Relaxed structures: R-3m Pt3Te4(0001) on P4/mmm Ba2Nb5O9(001)

6 cells of Pt3Te4(0001) on 5 of Ba2Nb5O9(001), with [1-210] along [100]; the film is strained by +4.3% and +0.3% in the plane and −2.8% along its normal. The learned potential PET-MAD placed the film on the substrate, for up to three pairs of terminations. DFT then relaxed up to 6 Å on each side of the interface, with the rest of the substrate held and the rest of the film rigid, and the same atoms of each slab alone.

The interface (10 Ba, 25 Nb, 45 O, 18 Pt and 24 Te atoms), relaxed in r2SCAN+rVV10:
122
Lattice="4.1681 0 0 0 20.8402 0 0 0 35.84" pbc="T T F"
O 2.082 0.002 6.664
O 0.001 2.089 6.666
O 2.082 4.17 6.664
O 0.001 6.257 6.666
O 2.082 8.338 6.664
O 0.001 10.425 6.666
O 2.082 12.506 6.664
O 0.001 14.593 6.666
O 2.082 16.674 6.664
O 0.001 18.761 6.666
Nb 2.091 2.091 6.781
Nb 2.091 6.259 6.781
Nb 2.091 10.427 6.781
Nb 2.091 14.595 6.781
Nb 2.091 18.763 6.781
Nb 0.001 2.083 8.721
Nb 2.087 4.161 8.721
Nb 0.001 6.251 8.721
Nb 2.087 8.329 8.721
Nb 0.001 10.42 8.721
Nb 2.087 12.497 8.721
Nb 0.001 14.588 8.721
Nb 2.087 16.665 8.721
Nb 0.001 18.756 8.721
Nb 2.087 20.833 8.721
O 0.002 -0.001 8.828
O 0.002 4.167 8.828
O 0.002 8.335 8.828
O 0.002 12.503 8.828
O 0.002 16.671 8.828
Nb 2.086 2.085 10.78
Nb 2.086 6.253 10.78
Nb 2.086 10.421 10.78
Nb 2.086 14.589 10.78
Nb 2.086 18.757 10.78
O 2.084 0 10.891
O 0 2.084 10.891
O 2.084 4.168 10.891
O 0 6.252 10.891
O 2.084 8.336 10.891
O 0 10.42 10.891
O 2.084 12.504 10.891
O 0 14.588 10.891
O 2.084 16.672 10.891
O 0 18.756 10.891
Ba 0.009 0.001 12.847
Ba 0.006 4.158 12.839
Ba 0.007 8.343 12.839
Ba 0.01 16.669 12.841
O 2.107 2.089 12.896
O 2.05 6.257 12.886
O 2.119 10.424 12.898
Ba 0.01 12.5 12.851
O 2.062 14.583 12.885
O 2.076 18.773 12.884
O 2.092 16.678 14.838
O 2.104 0.004 14.886
O 0.034 2.09 14.89
Nb 2.106 2.086 14.922
O 2.091 4.171 14.886
Nb 2.087 6.251 14.894
O 4.128 6.252 14.862
O 2.097 8.339 14.887
O 0.05 10.409 14.889
Nb 2.107 10.411 14.919
O 2.1 12.506 14.883
Nb 2.111 14.557 14.909
O 4.147 14.57 14.864
Nb 2.105 18.768 14.909
O 4.163 18.768 14.871
O 2.15 2.075 16.802
O 1.958 6.261 16.773
O 2.193 10.456 16.801
O 1.992 14.659 16.776
O 2.043 18.726 16.784
Ba 4.128 16.654 16.852
Ba 0.148 0.037 17.024
Ba 4.156 4.208 16.968
Ba 4.099 8.29 16.977
Ba 0.226 12.416 17.085
Te 2.886 6.301 20.002
Te 0.72 9.836 20.016
Te 0.726 2.785 20.088
Te 2.765 13.316 20.055
Te 2.741 20.229 20.105
Te 0.748 16.762 20.164
Pt 2.814 8.688 21.137
Pt 0.777 5.196 21.17
Pt 0.688 12.185 21.189
Pt 2.813 1.726 21.285
Pt 2.819 15.639 21.276
Pt 0.675 19.118 21.274
Pt 2.863 4.114 22.637
Pt 0.725 7.568 22.574
Pt 2.789 11.033 22.6
Pt 0.716 0.623 22.709
Pt 0.722 14.498 22.68
Pt 2.777 17.984 22.698
Te 0.783 3.024 23.829
Te 2.804 6.492 23.777
Te 0.706 9.923 23.774
Te 2.806 13.378 23.825
Te 0.693 16.866 23.879
Te 2.799 20.356 23.873
Te 2.805 1.805 26.441
Te 0.721 5.279 26.441
Te 2.805 8.752 26.441
Te 0.721 12.225 26.441
Te 2.805 15.699 26.441
Te 0.721 19.172 26.441
Pt 0.72 0.67 27.781
Pt 2.804 4.143 27.781
Pt 0.72 7.617 27.781
Pt 2.804 11.09 27.781
Pt 0.72 14.563 27.781
Pt 2.804 18.037 27.781
Te 0.722 3.013 29.134
Te 2.806 6.487 29.134
Te 0.722 9.96 29.134
Te 2.806 13.433 29.134
Te 0.722 16.907 29.134
Te 2.806 20.38 29.134

The strained slab of R-3m Pt3Te4(0001) alone (18 Pt and 24 Te atoms), relaxed in r2SCAN+rVV10:
42
Lattice="4.1681 0 0 0 20.8402 0 0 0 22.4" pbc="T T F"
Te 0.728 2.878 6.67
Te 2.812 6.352 6.67
Te 0.728 9.825 6.67
Te 2.812 13.299 6.67
Te 0.728 16.772 6.67
Te 2.812 20.245 6.67
Pt 2.812 1.768 7.82
Pt 0.728 5.241 7.82
Pt 2.812 8.715 7.82
Pt 0.728 12.188 7.82
Pt 2.812 15.661 7.82
Pt 0.728 19.135 7.82
Pt 0.728 0.647 9.247
Pt 2.812 4.121 9.247
Pt 0.728 7.594 9.247
Pt 2.812 11.067 9.247
Pt 0.728 14.541 9.247
Pt 2.812 18.014 9.247
Te 0.729 3.012 10.418
Te 2.813 6.485 10.418
Te 0.729 9.959 10.419
Te 2.812 13.432 10.419
Te 0.729 16.905 10.418
Te 2.812 20.379 10.418
Te 2.811 1.861 13.062
Te 0.727 5.335 13.062
Te 2.811 8.808 13.062
Te 0.727 12.282 13.062
Te 2.811 15.755 13.062
Te 0.727 19.228 13.062
Pt 0.726 0.726 14.402
Pt 2.81 4.2 14.402
Pt 0.726 7.673 14.402
Pt 2.81 11.146 14.402
Pt 0.726 14.62 14.402
Pt 2.81 18.093 14.402
Te 0.728 3.069 15.755
Te 2.812 6.543 15.755
Te 0.728 10.016 15.755
Te 2.812 13.489 15.755
Te 0.728 16.963 15.755
Te 2.812 20.436 15.755

The interface (10 Ba, 25 Nb, 45 O, 18 Pt and 24 Te atoms), relaxed in r2SCAN+rVV10:
122
Lattice="4.1681 0 0 0 20.8402 0 0 0 35.84" pbc="T T F"
O 2.082 0.002 6.698
O 0.001 2.089 6.7
O 2.082 4.17 6.698
O 0.001 6.257 6.7
O 2.082 8.338 6.698
O 0.001 10.425 6.7
O 2.082 12.506 6.698
O 0.001 14.593 6.7
O 2.082 16.674 6.698
O 0.001 18.761 6.7
Nb 2.091 2.091 6.815
Nb 2.091 6.259 6.815
Nb 2.091 10.427 6.815
Nb 2.091 14.595 6.815
Nb 2.091 18.763 6.815
Nb 0.001 2.083 8.755
Nb 2.087 4.161 8.756
Nb 0.001 6.251 8.755
Nb 2.087 8.329 8.756
Nb 0.001 10.42 8.755
Nb 2.087 12.497 8.756
Nb 0.001 14.588 8.755
Nb 2.087 16.665 8.756
Nb 0.001 18.756 8.755
Nb 2.087 20.833 8.756
O 0.002 -0.001 8.862
O 0.002 4.167 8.862
O 0.002 8.335 8.862
O 0.002 12.503 8.862
O 0.002 16.671 8.862
Nb 2.086 2.085 10.814
Nb 2.086 6.253 10.814
Nb 2.086 10.421 10.814
Nb 2.086 14.589 10.814
Nb 2.086 18.757 10.814
O 2.084 0 10.926
O 0 2.084 10.926
O 2.084 4.168 10.926
O 0 6.252 10.926
O 2.084 8.336 10.926
O 0 10.42 10.926
O 2.084 12.504 10.926
O 0 14.588 10.926
O 2.084 16.672 10.926
O 0 18.756 10.926
O 2.081 2.104 12.927
Ba 0.005 4.17 12.862
O 2.089 6.248 12.94
Ba 0.004 8.323 12.853
O 2.068 10.426 12.917
Ba 0.003 12.514 12.853
O 2.092 14.594 12.944
Ba 0.004 16.666 12.864
O 2.079 18.743 12.927
Ba 0.005 20.837 12.853
O 2.091 0.003 14.873
Nb 2.096 2.099 14.938
O 4.167 2.1 14.91
O 2.093 4.172 14.94
O 0.008 6.25 14.936
O 2.088 8.336 14.909
Nb 2.09 10.416 14.914
O 4.15 10.42 14.891
O 2.089 12.506 14.923
O 0.012 14.582 14.941
O 2.092 16.668 14.94
Nb 2.096 18.722 14.938
O 4.163 18.728 14.907
Nb 2.095 6.246 14.956
Nb 2.093 14.587 14.958
O 2.065 2.048 16.822
O 2.092 6.269 16.846
O 2.023 10.414 16.801
O 2.055 18.818 16.818
Ba 0 20.825 16.827
Ba 0.003 8.359 16.939
Ba 4.161 12.471 16.941
O 2.102 14.598 16.852
Ba 0.057 4.18 17.046
Ba 0.063 16.62 17.083
Te 2.272 3.601 20.142
Te 2.317 10.505 20.107
Te 0.199 13.991 20.129
Te 2.281 17.474 20.122
Te 0.201 0.088 20.235
Te 0.199 6.986 20.167
Pt 0.192 2.449 21.495
Pt 2.284 5.906 21.514
Pt 0.215 9.377 21.462
Pt 2.293 12.856 21.458
Pt 0.196 16.33 21.467
Pt 2.284 19.798 21.522
Te 2.293 8.259 22.844
Te 0.214 11.719 22.82
Te 2.281 15.196 22.836
Te 2.28 1.316 22.881
Te 0.198 4.776 22.88
Te 0.198 18.645 22.873
Te 0.204 0.154 25.371
Te 2.288 3.628 25.371
Te 0.204 7.101 25.371
Te 2.288 10.575 25.371
Te 0.204 14.048 25.371
Te 2.288 17.521 25.371
Pt 0.205 2.51 26.546
Pt 2.289 5.983 26.546
Pt 0.205 9.457 26.546
Pt 2.289 12.93 26.546
Pt 0.205 16.403 26.546
Pt 2.289 19.877 26.546
Pt 2.29 1.388 27.982
Pt 0.206 4.861 27.982
Pt 2.29 8.335 27.982
Pt 0.206 11.808 27.982
Pt 2.29 15.282 27.982
Pt 0.206 18.755 27.982
Te 0.207 0.274 29.124
Te 2.291 3.747 29.124
Te 0.207 7.22 29.124
Te 2.291 10.694 29.124
Te 0.207 14.167 29.124
Te 2.291 17.64 29.124

The strained slab of R-3m Pt3Te4(0001) alone (18 Pt and 24 Te atoms), relaxed in r2SCAN+rVV10:
42
Lattice="4.1681 0 0 0 20.8402 0 0 0 22.4" pbc="T T F"
Te 0.188 0.114 6.687
Te 2.272 3.587 6.686
Te 0.188 7.061 6.686
Te 2.272 10.534 6.686
Te 0.188 14.008 6.686
Te 2.272 17.481 6.686
Pt 0.188 2.454 8.031
Pt 2.272 5.927 8.03
Pt 0.188 9.401 8.03
Pt 2.272 12.874 8.03
Pt 0.188 16.348 8.03
Pt 2.272 19.821 8.03
Te 2.272 1.32 9.366
Te 0.188 4.794 9.365
Te 2.272 8.267 9.365
Te 0.188 11.741 9.365
Te 2.272 15.214 9.365
Te 0.188 18.687 9.366
Te 0.199 0.178 11.999
Te 2.283 3.651 11.999
Te 0.199 7.125 11.999
Te 2.283 10.598 11.999
Te 0.199 14.071 11.999
Te 2.283 17.545 11.999
Pt 0.2 2.533 13.173
Pt 2.284 6.007 13.173
Pt 0.2 9.48 13.173
Pt 2.284 12.954 13.173
Pt 0.2 16.427 13.173
Pt 2.284 19.9 13.173
Pt 2.285 1.411 14.61
Pt 0.201 4.885 14.61
Pt 2.285 8.358 14.61
Pt 0.201 11.832 14.61
Pt 2.285 15.305 14.61
Pt 0.201 18.778 14.61
Te 0.202 0.297 15.752
Te 2.286 3.77 15.752
Te 0.202 7.244 15.752
Te 2.286 10.717 15.752
Te 0.202 14.19 15.752
Te 2.286 17.664 15.752

The interface (10 Ba, 25 Nb, 45 O, 18 Pt and 24 Te atoms), relaxed in r2SCAN+rVV10:
122
Lattice="4.1681 0 0 0 20.8402 0 0 0 35.84" pbc="T T F"
O 2.078 2.077 6.838
O 2.078 6.245 6.838
O 2.078 10.414 6.838
O 2.078 14.582 6.838
O 2.078 18.75 6.838
Ba 0.007 -0.002 6.969
Ba 0.007 4.166 6.969
Ba 0.007 8.334 6.969
Ba 0.007 12.503 6.969
Ba 0.007 16.671 6.969
Nb 2.084 2.082 8.815
O 4.167 2.082 8.798
O 2.086 4.165 8.799
Nb 2.084 6.25 8.815
O 4.167 6.25 8.798
O 2.086 8.332 8.799
Nb 2.084 10.418 8.815
O 4.167 10.418 8.798
O 2.086 12.501 8.799
Nb 2.084 14.586 8.815
O 4.167 14.586 8.798
O 2.086 16.669 8.799
Nb 2.084 18.754 8.815
O 4.167 18.754 8.798
O 2.086 20.837 8.799
O 2.082 2.081 10.789
O 2.082 6.249 10.789
O 2.082 10.417 10.789
O 2.082 14.585 10.789
O 2.082 18.753 10.789
Ba 0.001 -0.001 10.938
Ba 0.001 4.167 10.938
Ba 0.001 8.335 10.938
Ba 0.001 12.503 10.938
Ba 0.001 16.671 10.938
O 2.086 0.008 12.815
O 4.163 2.097 12.842
O 2.079 4.168 12.838
O 4.163 6.241 12.844
O 2.085 8.326 12.822
O 0.004 10.407 12.809
O 2.089 12.498 12.807
O 0.004 14.584 12.799
O 2.089 16.672 12.803
O 0.006 18.766 12.804
Nb 2.091 10.413 12.948
Nb 2.086 14.585 12.941
Nb 2.093 18.759 12.945
Nb 2.076 2.091 12.965
Nb 2.077 6.244 12.967
O 0.008 -0.001 14.901
O 4.143 4.167 14.94
O 0.008 8.335 14.91
O 0.007 12.503 14.885
Nb 0.009 14.587 14.942
O 0.009 16.67 14.879
Nb 2.094 16.678 14.947
Nb 0.008 18.753 14.949
Nb 2.092 0.018 14.965
Nb 4.164 2.08 15.002
Nb 2.058 4.169 15.008
Nb 4.164 6.253 15.004
Nb 2.093 8.32 14.979
Nb 0.006 10.421 14.956
Nb 2.091 12.493 14.954
O 4.111 2.066 17.039
O 2.021 4.164 17.028
O 4.11 6.267 17.04
O 2.121 8.379 17.003
O 0.102 10.42 16.977
Nb 2.197 10.457 17.026
O 2.084 12.523 16.998
Nb 2.003 14.589 16.996
O 4.096 14.591 16.965
O 2.091 16.654 16.99
Nb 2.2 18.716 17.01
O 0.104 18.753 16.973
O 2.119 20.792 16.992
Nb 2.015 2.042 17.064
Nb 2.017 6.285 17.067
Te 1.302 0.841 19.846
Te 3.165 11.032 19.82
Te 1.252 14.6 19.808
Te 3.092 18.164 19.804
Te 3.36 4.147 19.944
Te 1.237 7.466 19.889
Pt 3.284 13.439 20.923
Pt 1.093 16.966 20.939
Pt 1.122 9.93 20.955
Pt 3.339 20.493 20.982
Pt 1.266 3.103 21.124
Pt 3.31 6.49 21.119
Pt 3.181 15.811 22.345
Pt 3.213 8.886 22.445
Pt 1.202 12.319 22.357
Pt 1.25 19.319 22.38
Pt 3.341 1.948 22.499
Pt 1.232 5.42 22.555
Te 1.085 14.691 23.517
Te 3.349 18.18 23.524
Te 1.256 0.809 23.62
Te 1.123 7.824 23.641
Te 3.296 11.264 23.567
Te 3.315 4.305 23.705
Te 1.202 3.122 26.237
Te 3.286 6.595 26.237
Te 1.202 10.069 26.237
Te 3.286 13.542 26.237
Te 1.202 17.015 26.237
Te 3.286 20.489 26.237
Pt 3.285 1.987 27.577
Pt 1.201 5.46 27.577
Pt 3.285 8.933 27.577
Pt 1.201 12.407 27.577
Pt 3.285 15.88 27.577
Pt 1.201 19.353 27.577
Te 1.203 0.856 28.93
Te 3.288 4.33 28.93
Te 1.203 7.803 28.93
Te 3.288 11.276 28.93
Te 1.203 14.75 28.93
Te 3.288 18.223 28.93
